Relaxed crystal structures

Sb2OF8 (P2/c), relaxed in r2SCAN+rVV10:
{"group": "P2/c", "cell": {"a": 8.007, "b": 4.954, "c": 15.787, "beta": 106.1}, "sites": [["Sb", "4g", 0.0156, 0.0565, 0.154], ["Sb", "4g", 0.4174, 0.2582, 0.625], ["O", "4g", 0.1901, 0.0889, 0.6142], ["F", "2e", 0, 0.7731, 0.25], ["F", "2f", 0.5, 0.9056, 0.25], ["F", "4g", -0.0046, 0.4055, 0.1112], ["F", "4g", 0.1726, 0.0879, 0.928], ["F", "4g", 0.156, 0.185, 0.275], ["F", "4g", 0.3335, 0.4057, 0.5131], ["F", "4g", 0.3447, 0.552, 0.6811], ["F", "4g", 0.3567, 0.3942, 0.8488], ["F", "4g", 0.4914, 0.0682, 0.0892]]}

Sb2OF8 (C2/c), relaxed in r2SCAN+rVV10:
{"group": "C2/c", "cell": {"a": 8.455, "b": 4.948, "c": 13.615, "beta": 91.24}, "sites": [["Sb", "8f", 0.1522, 0.0121, 0.3425], ["O", "4e", 0, 0.1484, 0.25], ["F", "8f", 0.3182, 0.1882, 0.2516], ["F", "8f", 0.3258, 0.8603, 0.4064], ["F", "8f", 0.0069, 0.8236, 0.4159], ["F", "8f", 0.1631, 0.3341, 0.4116]]}

Sr2(O2)F2 (C2/m), relaxed in r2SCAN+rVV10:
{"group": "C2/m", "cell": {"a": 6.383, "b": 4.416, "c": 6.52, "beta": 93.57}, "sites": [["Sr", "4i", 0.1983, 0, 0.759], ["O", "4g", 0, 0.3313, 0], ["F", "4i", 0.1858, 0, 0.3752]]}
